Relaxed structures: P4/mmm PdHg(111) on Fm-3m TiN(100)

2 cells of PdHg(111) on 4 of TiN(100), with [1-10] along [001]; the film is strained by −1.2% and −2.8% in the plane and +2.6% along its normal. The learned potential PET-MAD placed the film on the substrate, for up to three pairs of terminations. DFT then relaxed up to 6 Å on each side of the interface, with the rest of the substrate held and the rest of the film rigid, and the same atoms of each slab alone.

The interface (14 Hg, 24 N, 14 Pd and 24 Ti atoms), relaxed in r2SCAN+rVV10:
76
Lattice="2.9929 2.9929 0 -5.9858 5.9858 0 0 0 38.4" pbc="T T F"
N -2.991 2.992 6.615
N 0.001 2.993 6.615
N -5.984 5.985 6.615
N -2.991 5.985 6.615
Ti -1.496 4.487 6.798
Ti 1.497 4.487 6.798
Ti -4.489 7.48 6.798
Ti -1.496 7.48 6.798
Ti -0.002 2.991 8.799
Ti 2.991 2.991 8.799
N -1.497 4.488 8.778
N 1.496 4.488 8.778
Ti -2.995 5.984 8.799
Ti -0.002 5.984 8.799
N -4.49 7.481 8.778
N -1.497 7.481 8.778
Ti 1.494 1.496 10.879
N -0.001 2.992 10.908
N 2.992 2.992 10.908
Ti -1.499 4.489 10.879
Ti 1.494 4.489 10.879
N -2.993 5.984 10.908
N 0 5.985 10.908
Ti -1.499 7.482 10.879
Ti 0.018 2.973 13.033
Ti 2.99 2.994 13.02
N -1.495 4.486 13.004
N 1.497 4.487 12.978
Ti -3.006 5.997 13.04
Ti 0.007 5.977 13.046
N -4.487 7.478 12.97
N -1.492 7.476 12.985
Ti -1.496 4.486 15.121
Ti 1.491 4.492 15.105
Ti -4.476 7.467 15.087
Ti -1.481 7.465 15.121
N 0.006 2.984 15.161
N -2.988 5.979 15.18
N 0.006 5.977 15.185
N -2.986 8.97 15.155
Ti 0.04 2.951 17.189
Ti 2.987 2.997 17.229
N 1.503 4.48 17.203
Ti -3.02 6.011 17.204
Ti 0.023 5.961 17.22
N -4.482 7.472 17.188
N -1.486 7.47 17.21
N -1.486 4.476 17.253
Pd -1.362 4.352 19.372
Pd -2.831 8.813 19.71
Hg 0.501 2.488 20.173
Hg -0.967 6.95 20.174
Pd 0.929 5.054 21.179
Pd -3.571 6.56 21.252
Hg -1.705 4.695 22.148
Hg 2.746 3.237 22.328
Pd 0.143 2.847 23.196
Pd -1.326 7.309 23.175
Hg 0.529 5.453 24.096
Hg -3.936 6.925 24.107
Pd 2.411 3.572 25.096
Pd -2.079 5.068 25.096
Hg -0.22 3.21 26.052
Hg -1.716 7.699 26.052
Pd -2.822 2.821 26.987
Pd -4.318 7.311 26.987
Hg 2.059 3.926 27.926
Hg -2.43 5.422 27.926
Pd -0.555 3.55 28.882
Pd -5.045 5.047 28.882
Hg 1.34 1.654 29.904
Hg -3.149 3.151 29.904
Pd -1.262 1.265 30.721
Pd -2.759 5.754 30.721
Hg -0.799 3.793 31.835
Hg -5.289 5.29 31.835

The strained slab of P4/mmm PdHg(111) alone (14 Hg and 14 Pd atoms), relaxed in r2SCAN+rVV10:
28
Lattice="2.9929 2.9929 0 -5.9858 5.9858 0 0 0 25.6" pbc="T T F"
Pd -1.314 4.305 6.713
Pd -2.81 8.794 6.713
Hg 0.544 2.447 7.128
Hg -0.952 6.936 7.129
Pd 0.964 5.02 8.316
Pd -3.525 6.516 8.317
Hg 2.804 3.18 9.316
Hg -1.684 4.676 9.316
Pd 0.209 2.783 10.246
Pd -1.288 7.273 10.245
Hg 0.606 5.379 11.161
Hg -3.883 6.875 11.161
Pd -0.507 0.506 12.146
Pd -2.003 4.995 12.146
Hg -0.144 3.137 13.103
Hg -4.634 4.633 13.103
Pd -2.746 2.748 14.037
Pd -4.242 7.238 14.037
Hg -0.858 0.86 14.976
Hg -2.355 5.349 14.976
Pd -0.48 3.478 15.932
Pd -4.969 4.974 15.932
Hg 1.416 1.581 16.954
Hg -3.074 3.078 16.954
Pd -1.187 1.192 17.771
Pd -2.683 5.682 17.771
Hg -0.724 3.72 18.885
Hg -5.213 5.217 18.885

The interface (14 Hg, 24 N, 14 Pd and 24 Ti atoms), relaxed in r2SCAN+rVV10:
76
Lattice="2.9929 2.9929 0 -5.9858 5.9858 0 0 0 38.4" pbc="T T F"
N -2.991 2.992 6.54
N 0.001 2.993 6.54
N -5.984 5.985 6.54
N -2.991 5.985 6.54
Ti -1.496 4.487 6.722
Ti 1.497 4.487 6.722
Ti -4.489 7.48 6.722
Ti -1.496 7.48 6.722
Ti -0.002 2.991 8.723
Ti 2.991 2.991 8.723
N -1.497 4.488 8.703
N 1.496 4.488 8.703
Ti -2.995 5.984 8.723
Ti -0.002 5.984 8.723
N -4.49 7.481 8.703
N -1.497 7.481 8.703
Ti 1.494 1.496 10.803
N -0.001 2.992 10.833
N 2.992 2.992 10.833
Ti -1.499 4.489 10.803
Ti 1.494 4.489 10.803
N -2.993 5.984 10.833
N 0 5.985 10.833
Ti -1.499 7.482 10.803
N 1.491 1.5 12.907
N -1.499 4.49 12.905
N 1.493 4.491 12.913
N -1.498 7.482 12.9
Ti -0.003 2.994 12.962
Ti -2.995 5.986 12.954
Ti -0.009 5.992 12.957
Ti -2.992 8.976 12.96
Ti 1.487 1.503 15.035
Ti -1.496 4.487 15.03
Ti 1.504 4.481 15.042
Ti -1.516 7.5 15.019
N -0.004 2.996 15.103
N 2.988 2.996 15.098
N -2.998 5.989 15.074
N -0.007 5.991 15.083
Ti -3.008 3.008 17.08
Ti -0.011 3.002 17.124
N -1.493 4.486 17.138
Ti -3.008 6 17.096
N -1.503 7.486 17.146
Ti -2.977 8.96 17.136
N -1.523 1.523 17.153
N -4.489 7.479 17.17
Hg 1.995 3.941 19.76
Hg -2.537 5.484 19.823
Pd -0.585 3.532 20.732
Pd -2.111 8.05 20.785
Hg 1.271 1.674 21.626
Hg -0.202 6.143 21.585
Pd 1.658 4.282 22.651
Pd -2.824 5.772 22.653
Hg -0.955 3.903 23.57
Hg -2.457 8.397 23.591
Pd -0.573 6.513 24.534
Pd 0.92 2.028 24.553
Hg 1.3 4.641 25.489
Hg -3.19 6.138 25.489
Pd -1.331 4.279 26.446
Pd -2.827 8.768 26.446
Hg 0.556 2.392 27.403
Hg -0.94 6.882 27.403
Pd 0.954 4.99 28.331
Pd -3.536 6.487 28.331
Hg 2.85 3.092 29.251
Hg -1.639 4.588 29.251
Pd 0.216 2.734 30.272
Pd -1.28 7.224 30.272
Hg 0.653 5.289 31.426
Hg -3.836 6.786 31.426
Pd 2.517 3.427 31.872
Pd -1.972 4.923 31.872

The strained slab of P4/mmm PdHg(111) alone (14 Hg and 14 Pd atoms), relaxed in r2SCAN+rVV10:
28
Lattice="2.9929 2.9929 0 -5.9858 5.9858 0 0 0 25.6" pbc="T T F"
Hg 1.953 3.992 6.702
Hg -2.537 5.488 6.703
Pd -0.59 3.541 7.83
Pd -2.086 8.03 7.83
Hg 1.291 1.661 8.62
Hg -0.205 6.15 8.62
Pd 1.681 4.263 9.643
Pd -2.808 5.76 9.643
Hg -0.938 3.889 10.606
Hg -2.434 8.379 10.606
Pd 0.94 2.012 11.549
Pd -0.557 6.501 11.548
Hg 1.327 4.617 12.501
Hg -3.162 6.113 12.501
Pd -1.303 4.255 13.458
Pd -2.8 8.744 13.458
Hg 0.584 2.368 14.415
Hg -0.913 6.857 14.415
Pd 0.981 4.966 15.342
Pd -3.508 6.462 15.342
Hg 2.878 3.068 16.262
Hg -1.611 4.564 16.262
Pd 0.244 2.71 17.283
Pd -1.253 7.199 17.283
Hg 0.681 5.265 18.437
Hg -3.808 6.761 18.437
Pd 2.545 3.402 18.884
Pd -1.944 4.899 18.884
